Relaxed surfaces of Pt3Ag5Cu (Cmcm)

Miller indices refer to the conventional cell with roughly a = 2.8 Å, b = 14.7 Å, c = 13.9 Å. A slab's termination, or an adsorbate's site, needn't be the most stable one. Unless it was free, the lattice is the bulk crystal's, which may come from another functional.

A (001) slab (10 Ag, 2 Cu and 6 Pt atoms), relaxed in r2SCAN+rVV10:
18
Lattice="2.7902 0 0 1.3951 7.3233 0 0 0 26.0153" pbc="T T F"
Ag 1.394 4.091 7.169
Ag 2.79 6.617 7.181
Pt 2.789 1.721 7.519
Pt 2.789 4.757 9.497
Cu 1.394 2.43 9.612
Ag 1.395 7.235 9.585
Pt 2.79 1.657 11.741
Ag 1.395 4.062 11.835
Ag 2.79 6.486 11.913
Ag 1.396 0.837 14.102
Ag 2.79 3.262 14.18
Pt 1.395 5.667 14.274
Ag 2.79 0.088 16.431
Cu 2.791 4.893 16.403
Pt 1.396 2.566 16.518
Pt 1.396 5.602 18.496
Ag 1.396 0.706 18.835
Ag 2.791 3.232 18.846

A (010) slab (20 Ag, 4 Cu and 12 Pt atoms), relaxed in r2SCAN+rVV10 with the first 14 atoms held:
36
Lattice="2.7902 0 0 0 13.7886 0 0 0 28.9005" pbc="T T F"
Ag 0 10.341 11.88
Ag 0 3.447 12.037
Ag 1.395 1.087 12.795
Ag 1.395 5.808 12.795
Pt 0 8.192 13.612
Pt 0 12.491 13.612
Cu 1.395 10.341 14.377
Pt 1.395 3.447 14.523
Ag 0 1.149 15.228
Ag 0 5.745 15.228
Ag 1.395 8.043 16.013
Ag 1.395 12.64 16.013
Pt 0 10.341 16.717
Cu 0 3.447 16.864
Pt 0 3.447 7.687
Ag 1.395 1.097 7.81
Ag 1.395 5.797 7.81
Ag 0 8.104 8.607
Ag 0 12.579 8.607
Pt 1.395 10.341 9.45
Cu 1.395 3.447 9.807
Pt 0 1.253 10.251
Pt 0 5.642 10.251
Ag 1.395 7.978 11.102
Ag 1.395 12.705 11.102
Pt 1.395 1.329 17.674
Pt 1.395 5.565 17.674
Ag 0 7.951 18.441
Ag 0 12.732 18.441
Ag 1.395 10.341 19.098
Ag 1.395 3.447 19.414
Ag 0 1.048 20.22
Ag 0 5.846 20.22
Pt 1.395 8.221 20.908
Pt 1.395 12.462 20.908
Cu 0 10.341 21.361

A (130) slab (50 Ag, 10 Cu and 30 Pt atoms), relaxed in r2SCAN+rVV10:
90
Lattice="8.4349 0 0 0 13.7886 0 0 0 26.635" pbc="T T F"
Ag 6.991 3.447 7.382
Pt 4.076 3.447 7.584
Cu 1.341 3.447 7.798
Ag 2.747 1.101 7.985
Ag 5.578 1.097 8.027
Ag 2.747 5.793 7.985
Ag 5.578 5.797 8.027
Pt 8.392 1.272 8.241
Pt 8.392 5.623 8.241
Ag 7.026 8.032 8.749
Ag 1.385 8.109 8.707
Ag 1.385 12.574 8.707
Ag 7.026 12.651 8.749
Pt 4.112 8.116 8.929
Pt 4.112 12.567 8.929
Ag 5.644 10.341 9.463
Pt 0.057 10.341 9.656
Cu 2.769 10.341 9.714
Ag 5.665 3.447 9.827
Cu 0.014 3.447 9.929
Pt 2.796 3.447 9.87
Ag 1.467 1.128 10.523
Ag 4.255 1.103 10.513
Ag 1.467 5.766 10.523
Ag 4.255 5.792 10.513
Pt 7.092 1.248 10.579
Pt 7.092 5.647 10.579
Ag 0.044 8.048 11.225
Ag 5.689 8.013 11.247
Ag 0.044 12.635 11.225
Ag 5.689 12.67 11.247
Pt 2.788 8.179 11.265
Pt 2.788 12.504 11.265
Ag 4.327 10.341 12.003
Cu 1.43 10.341 12.06
Pt 7.149 10.341 12.052
Pt 1.398 3.447 12.197
Ag 4.262 3.447 12.23
Cu 7.119 3.447 12.208
Ag 0.075 1.147 12.959
Ag 2.879 1.099 12.953
Pt 5.742 1.276 12.975
Pt 5.742 5.618 12.975
Ag 0.075 5.747 12.959
Ag 2.879 5.795 12.953
Ag 4.299 7.993 13.682
Ag 7.104 8.042 13.676
Pt 1.436 8.17 13.66
Pt 1.436 12.513 13.66
Ag 7.104 12.641 13.676
Ag 4.299 12.689 13.682
Cu 0.06 10.341 14.427
Ag 2.916 10.341 14.405
Pt 5.781 10.341 14.438
Pt 0.03 3.447 14.583
Ag 2.852 3.447 14.632
Cu 5.749 3.447 14.575
Ag 1.49 1.119 15.388
Ag 7.135 1.154 15.41
Pt 4.391 1.284 15.37
Pt 4.391 5.61 15.37
Ag 7.135 5.741 15.41
Ag 1.49 5.775 15.388
Ag 2.924 7.997 16.121
Ag 5.712 8.022 16.112
Pt 0.087 8.142 16.056
Pt 0.087 12.541 16.056
Ag 2.924 12.686 16.121
Ag 5.712 12.661 16.112
Cu 7.165 10.341 16.706
Ag 1.514 10.341 16.808
Pt 4.382 10.341 16.765
Cu 4.41 3.447 16.921
Pt 7.121 3.447 16.979
Ag 1.535 3.447 17.172
Pt 3.067 1.222 17.706
Pt 3.067 5.673 17.706
Ag 0.153 1.137 17.886
Ag 5.794 1.214 17.928
Ag 5.794 5.68 17.928
Ag 0.153 5.757 17.886
Pt 7.222 8.166 18.394
Pt 7.222 12.517 18.394
Ag 1.6 7.992 18.608
Ag 1.6 12.691 18.608
Ag 4.432 7.995 18.65
Ag 4.432 12.688 18.65
Cu 5.837 10.341 18.837
Pt 3.103 10.341 19.051
Ag 0.188 10.341 19.253

A (041) slab (30 Ag, 6 Cu and 18 Pt atoms), relaxed in r2SCAN+rVV10 with the first 18 atoms held:
54
Lattice="2.7902 0 0 1.3951 28.5331 0 0 0 24.3833" pbc="T T F"
Cu 1.395 6.47 10.739
Pt 2.79 8.744 10.927
Ag 1.395 18.351 10.951
Ag 2.79 1.81 11.096
Ag 1.395 11.258 11.105
Ag 2.79 13.734 11.231
Pt 2.79 4.589 12.03
Pt 1.395 21.076 12.016
Ag 2.79 23.478 12.107
Ag 1.395 25.9 12.276
Pt 2.79 16.256 12.353
Pt 2.79 28.302 12.367
Ag 2.79 7.111 13.152
Ag 1.395 9.587 13.278
Ag 2.79 19.036 13.287
Ag 1.395 2.494 13.432
Pt 2.79 12.101 13.457
Cu 1.395 14.375 13.644
Pt 2.79 22.053 7.424
Ag 2.79 3.155 7.487
Cu 1.395 19.876 7.517
Ag 1.395 24.542 7.506
Ag 2.79 15.216 7.574
Ag 2.79 27.099 7.746
Pt 2.79 17.901 8.414
Ag 1.395 8.25 8.526
Pt 2.79 5.874 8.565
Ag 2.79 10.726 8.691
Pt 1.395 1.071 8.778
Pt 1.395 13.14 8.856
Ag 2.79 20.448 9.696
Ag 1.395 22.933 9.741
Ag 1.395 3.828 9.772
Ag 1.395 15.848 9.899
Pt 2.79 25.44 9.891
Cu 1.395 27.734 10.108
Cu 2.79 21.644 14.275
Ag 1.395 4.997 14.484
Pt 1.395 23.938 14.493
Ag 1.395 17.017 14.612
Ag 2.79 26.445 14.642
Ag 2.79 0.397 14.687
Pt 1.395 7.705 15.527
Pt 1.395 19.774 15.605
Ag 2.79 10.12 15.692
Pt 2.79 14.971 15.818
Ag 1.395 12.595 15.858
Pt 2.79 2.944 15.969
Ag 1.395 22.279 16.637
Ag 2.79 5.63 16.81
Cu 1.395 0.969 16.866
Ag 2.79 17.69 16.896
Ag 2.79 24.836 16.878
Pt 1.395 27.325 16.96
